Relaxed structures: BS2

In BS2, one B atom in 8 (site 2 of 2) was replaced by C, Zn or Ge. All runs used one cell of 24 atoms, in which the atoms and the lattice relaxed.

BS2 (P21/c), relaxed in LDA (CP2K):
{"group": "P2_1/c", "cell": {"a": 6.628, "b": 10.383, "c": 7.38, "beta": 117.94}, "sites": [["B", "4e", 0.0219, 0.1353, 0.2512], ["B", "4e", 0.1804, 0.6328, 0.7675], ["S", "4e", 0.0838, 0.1949, 0.7602], ["S", "4e", 0.2488, 0.5832, 0.2787], ["S", "4e", 0.2557, 0.0349, 0.277], ["S", "4e", 0.3999, 0.7413, 0.7898]]}

C substituting for B (site 2 of 2) in BS2 (P21/c), 1 in 8, spin-polarized, relaxed in r2SCAN+D3(BJ) (our DFT code):
24
Lattice="-6.8406 0.0341 -0.0123 -3.2081 0.0201 -6.809 0.0522 -10.449 0.0062" pbc="T T T"
S -5.661 -9.599 -5.253
S -6.626 -7.769 -5.338
S -5.71 -4.893 -5.255
B -5.242 -6.642 -5.204
S -4.631 -2.076 -5.206
B -3.96 -9.067 -5.074
B -4.242 -3.842 -5.138
S -3.582 -7.295 -5.03
S -2.537 -4.364 -4.953
B -2.98 -1.405 -4.999
S -2.482 -10.104 -4.94
S -8.425 -2.492 -4.862
S -1.665 -7.967 -1.936
S -7.638 -6.036 -1.886
S -7.473 -0.333 -1.871
B -7.066 -9.002 -1.811
S -6.214 -3.077 -1.77
B -5.934 -6.5 -1.696
B -5.887 -1.242 -1.724
S -5.441 -8.242 -1.634
C -4.645 -3.765 -1.61
S -4.422 -5.49 -1.541
S -3.214 -2.939 -1.505
S -4.284 -0.597 -1.546

C substituting for B (site 2 of 2) in BS2 (P21/c), 1 in 8, spin-polarized, relaxed in rVV10 (our DFT code):
24
Lattice="-6.815 0.0369 -0.0171 -3.201 0.0244 -6.8023 0.056 -10.5109 0.0108" pbc="T T T"
S -6.64 -7.816 -5.377
S -5.653 -9.673 -5.284
S -5.71 -4.921 -5.257
B -5.246 -6.684 -5.216
S -4.609 -2.09 -5.205
B -3.947 -9.126 -5.079
B -4.226 -3.87 -5.123
S -3.575 -7.339 -5.026
B -2.948 -1.415 -4.977
S -2.454 -10.161 -4.921
S -2.516 -4.406 -4.91
S -8.358 -2.503 -4.813
S -1.696 -8.008 -1.973
S -7.619 -6.044 -1.909
S -7.468 -0.331 -1.901
B -7.064 -9.047 -1.835
S -6.186 -3.086 -1.751
B -5.911 -6.528 -1.7
B -5.866 -1.234 -1.729
S -5.427 -8.287 -1.643
C -4.602 -3.781 -1.573
S -4.259 -0.565 -1.56
S -4.383 -5.525 -1.516
S -3.158 -2.954 -1.428

C substituting for B (site 2 of 2) in BS2 (P21/c), 1 in 8, spin-polarized, relaxed in r2SCAN+D3(BJ)-ATM (our DFT code):
24
Lattice="-6.8705 0.0342 -0.0133 -3.2231 0.0213 -6.8511 0.0526 -10.458 0.008" pbc="T T T"
S -6.645 -7.775 -5.37
S -5.68 -9.606 -5.284
S -5.729 -4.899 -5.287
B -5.26 -6.648 -5.236
B -4.261 -3.845 -5.169
S -4.651 -2.079 -5.237
B -3.979 -9.075 -5.105
S -3.6 -7.302 -5.061
S -2.501 -10.113 -4.969
S -2.556 -4.366 -4.983
B -3 -1.406 -5.03
S -8.475 -2.493 -4.893
S -1.661 -7.974 -1.946
S -7.665 -6.042 -1.897
S -7.498 -0.331 -1.883
B -7.09 -9.009 -1.822
S -6.24 -3.077 -1.779
B -5.959 -6.504 -1.707
B -5.912 -1.242 -1.734
S -5.466 -8.246 -1.646
S -4.448 -5.492 -1.551
C -4.67 -3.767 -1.619
S -4.308 -0.597 -1.557
S -3.239 -2.942 -1.513

C substituting for B (site 2 of 2) in BS2 (P21/c), 1 in 8, spin-polarized, relaxed in LDA (CP2K):
24
Lattice="-6.657 0.0217 -0.0134 -3.1237 0.0155 -6.4882 0.0326 -10.2894 0.0078" pbc="T T T"
S -6.532 -7.668 -5.115
S -5.551 -9.479 -5.03
B -5.166 -6.533 -4.973
S -5.63 -4.794 -5.046
S -4.511 -2.016 -4.993
B -4.151 -3.778 -4.904
B -3.865 -8.923 -4.835
S -3.506 -7.156 -4.785
S -2.38 -9.931 -4.674
S -2.465 -4.331 -4.687
B -2.862 -1.38 -4.746
S -8.149 -2.492 -4.574
S -1.681 -7.817 -1.872
S -7.434 -5.92 -1.81
S -7.337 -0.359 -1.808
B -6.924 -8.883 -1.735
S -6.068 -3.079 -1.693
B -5.749 -6.426 -1.614
B -5.76 -1.257 -1.641
S -5.288 -8.171 -1.55
C -4.489 -3.73 -1.528
S -4.236 -5.438 -1.443
S -3.079 -2.868 -1.422
S -4.164 -0.599 -1.448

Zn substituting for B (site 2 of 2) in BS2 (P21/c), 1 in 8, spin-polarized, relaxed in r2SCAN+D3(BJ) (our DFT code):
24
Lattice="-6.0584 0.1582 -1.132 -3.8488 0.0888 -8.4213 0.2621 -10.8437 0.0235" pbc="T T T"
S -6.114 -8.038 -8.182
S -5.39 -9.878 -7.577
S -5.444 -5.15 -7.589
B -5.022 -6.909 -7.293
S -4.832 -2.212 -6.923
B -4.433 -3.973 -6.643
B -4.045 -9.38 -6.512
S -3.708 -7.605 -6.275
B -3.581 -1.443 -5.885
S -2.951 -10.516 -5.599
S -3.094 -4.395 -5.535
S -2.462 -2.508 -4.949
S -7.19 -7.95 -4.528
S -6.873 -0.041 -4.01
S -6.311 -6.19 -3.894
B -6.151 -9.157 -3.695
S -6.246 -2.901 -3.326
B -5.823 -1.203 -3.087
B -4.977 -6.804 -2.844
S -4.796 -8.594 -2.676
Zn -4.586 -3.823 -2.198
S -4.44 -0.565 -2.008
S -3.801 -5.828 -1.928
S -3.469 -2.099 -1.199

Zn substituting for B (site 2 of 2) in BS2 (P21/c), 1 in 8, spin-polarized, relaxed in rVV10 (our DFT code):
24
Lattice="-6.047 0.141 -1.0906 -3.7971 0.102 -8.3486 0.2233 -10.8961 0.0558" pbc="T T T"
S -6.156 -8.07 -8.092
S -5.399 -9.935 -7.481
S -5.476 -5.157 -7.475
B -5.048 -6.932 -7.205
S -4.801 -2.208 -6.832
B -4.413 -3.986 -6.556
B -4.035 -9.419 -6.43
S -3.706 -7.627 -6.2
B -3.509 -1.442 -5.823
S -2.912 -10.552 -5.523
S -3.044 -4.431 -5.476
S -2.361 -2.519 -4.908
S -7.249 -7.995 -4.455
S -6.866 -0.064 -3.968
S -6.342 -6.215 -3.811
B -6.193 -9.216 -3.636
S -6.226 -2.929 -3.251
B -5.792 -1.215 -3.031
B -4.994 -6.855 -2.776
S -4.818 -8.657 -2.624
Zn -4.535 -3.85 -2.097
S -4.396 -0.559 -1.971
S -3.785 -5.903 -1.853
S -3.392 -2.101 -1.127

Zn substituting for B (site 2 of 2) in BS2 (P21/c), 1 in 8, spin-polarized, relaxed in r2SCAN+D3(BJ)-ATM (our DFT code):
24
Lattice="-6.0931 0.1608 -1.1313 -3.8623 0.0898 -8.462 0.2681 -10.8587 0.0223" pbc="T T T"
S -6.125 -8.044 -8.215
S -5.405 -9.887 -7.608
S -5.451 -5.16 -7.622
B -5.032 -6.918 -7.322
S -4.849 -2.218 -6.957
B -4.446 -3.978 -6.675
B -4.061 -9.393 -6.54
S -3.722 -7.618 -6.3
B -3.603 -1.444 -5.917
S -2.969 -10.533 -5.629
S -3.108 -4.395 -5.564
S -2.482 -2.507 -4.981
S -7.213 -7.962 -4.535
S -6.905 -0.036 -4.014
S -6.336 -6.2 -3.905
B -6.173 -9.167 -3.7
S -6.275 -2.9 -3.344
B -5.854 -1.203 -3.099
B -5.002 -6.811 -2.854
S -4.819 -8.601 -2.681
Zn -4.616 -3.826 -2.22
S -4.473 -0.566 -2.017
S -3.826 -5.829 -1.943
S -3.502 -2.102 -1.21

Zn substituting for B (site 2 of 2) in BS2 (P21/c), 1 in 8, spin-polarized, relaxed in LDA (CP2K):
24
Lattice="-5.9726 0.151 -1.0707 -3.8132 0.0925 -7.8629 0.2478 -10.6728 0.0339" pbc="T T T"
S -6.184 -7.905 -7.634
S -5.488 -5.003 -7.101
S -5.399 -9.717 -7.044
B -5.062 -6.752 -6.822
S -4.775 -2.096 -6.473
B -4.399 -3.855 -6.226
B -4.013 -9.183 -6.065
S -3.701 -7.409 -5.856
B -3.467 -1.374 -5.495
S -2.852 -10.283 -5.209
S -3.014 -4.317 -5.202
S -2.304 -2.46 -4.652
S -7.227 -7.837 -4.207
S -6.848 -0.111 -3.767
S -6.312 -6.1 -3.597
B -6.152 -9.063 -3.459
S -6.129 -2.933 -3.114
B -5.714 -1.229 -2.893
B -4.942 -6.746 -2.629
S -4.768 -8.526 -2.48
Zn -4.428 -3.784 -2.015
S -4.318 -0.564 -1.915
S -3.705 -5.808 -1.771
S -3.255 -2.093 -1.169

Ge substituting for B (site 2 of 2) in BS2 (P21/c), 1 in 8, spin-polarized, relaxed in r2SCAN+D3(BJ) (our DFT code):
24
Lattice="-6.8555 0.0078 -0.125 -3.3282 -0.0181 -6.7904 0.0128 -10.7688 -0.034" pbc="T T T"
S -5.802 -9.79 -5.371
S -6.712 -7.931 -5.436
S -5.755 -5.073 -5.39
B -5.304 -6.824 -5.253
B -4.099 -9.307 -5.104
S -4.825 -2.129 -5.118
S -3.666 -7.544 -5.025
S -2.613 -4.372 -4.966
B -3.192 -1.417 -4.96
S -2.685 -10.437 -4.939
S -8.617 -2.51 -4.922
B -4.407 -3.933 -4.757
Ge -4.711 -3.991 -2.54
S -1.551 -8.209 -2.002
S -7.4 -6.399 -2.02
B -7.055 -9.361 -1.898
S -6.7 -3.18 -1.913
S -7.595 -0.32 -1.943
B -5.715 -6.972 -1.788
B -6.188 -1.457 -1.793
S -5.388 -8.744 -1.667
S -4.252 -5.943 -1.565
S -4.479 -0.897 -1.585
S -3.342 -2.607 -1.437

Ge substituting for B (site 2 of 2) in BS2 (P21/c), 1 in 8, spin-polarized, relaxed in rVV10 (our DFT code) (doubtful):
24
Lattice="-6.8055 0.0078 -0.058 -3.238 0.0071 -6.7728 0.0122 -10.8385 0.0063" pbc="T T T"
S -6.674 -7.956 -5.368
S -5.701 -5.075 -5.365
S -5.743 -9.842 -5.295
B -5.254 -6.844 -5.209
S -4.755 -2.12 -5.092
B -4.032 -9.34 -5.038
S -3.602 -7.56 -4.977
S -2.526 -4.385 -4.991
S -2.605 -10.472 -4.867
B -3.105 -1.398 -4.937
B -4.323 -3.938 -4.759
S -8.47 -2.491 -4.832
Ge -4.618 -4.02 -2.488
S -1.554 -8.262 -1.991
S -7.328 -6.428 -1.933
S -7.543 -0.323 -1.887
B -7.002 -9.422 -1.807
S -6.649 -3.202 -1.815
B -5.638 -7.023 -1.692
B -6.13 -1.47 -1.705
S -5.321 -8.81 -1.57
S -4.161 -5.996 -1.461
S -4.408 -0.895 -1.491
S -3.233 -2.613 -1.326

Ge substituting for B (site 2 of 2) in BS2 (P21/c), 1 in 8, spin-polarized, relaxed in r2SCAN+D3(BJ)-ATM (our DFT code):
24
Lattice="-6.8893 0.0073 -0.1252 -3.3442 -0.019 -6.8274 0.0122 -10.778 -0.0352" pbc="T T T"
S -6.735 -7.939 -5.461
S -5.826 -9.8 -5.398
S -5.779 -5.082 -5.41
B -5.326 -6.833 -5.277
B -4.123 -9.318 -5.131
S -3.688 -7.556 -5.051
S -4.85 -2.135 -5.144
S -2.71 -10.451 -4.97
S -2.638 -4.377 -4.99
B -3.217 -1.421 -4.988
S -8.675 -2.515 -4.95
B -4.431 -3.939 -4.78
Ge -4.737 -3.994 -2.56
S -1.544 -8.214 -2.007
S -7.427 -6.404 -2.026
B -7.082 -9.367 -1.905
S -6.727 -3.179 -1.934
S -7.622 -0.318 -1.95
B -5.741 -6.976 -1.798
B -6.214 -1.456 -1.808
S -5.414 -8.749 -1.675
S -4.277 -5.946 -1.581
S -4.505 -0.897 -1.599
S -3.367 -2.608 -1.459

Ge substituting for B (site 2 of 2) in BS2 (P21/c), 1 in 8, spin-polarized, relaxed in LDA (CP2K) (doubtful):
24
Lattice="-6.6234 0.0056 -0.0587 -3.1559 -0.0268 -6.4642 0.0097 -10.6133 -0.0454" pbc="T T T"
S -6.535 -7.821 -5.175
S -5.599 -4.955 -5.182
S -5.604 -9.66 -5.107
B -5.148 -6.699 -5.016
B -3.916 -9.142 -4.855
S -4.646 -2.055 -4.901
S -3.504 -7.383 -4.791
S -2.462 -4.309 -4.812
S -2.497 -10.247 -4.68
B -3.005 -1.37 -4.713
S -8.224 -2.474 -4.578
B -4.237 -3.853 -4.53
Ge -4.492 -3.955 -2.386
S -1.547 -8.106 -1.946
S -7.158 -6.312 -1.909
B -6.831 -9.26 -1.771
S -7.367 -0.366 -1.804
B -5.485 -6.9 -1.679
S -6.463 -3.205 -1.686
S -5.164 -8.664 -1.553
B -5.961 -1.482 -1.61
S -4.021 -5.889 -1.431
S -4.26 -0.906 -1.426
S -3.109 -2.6 -1.278
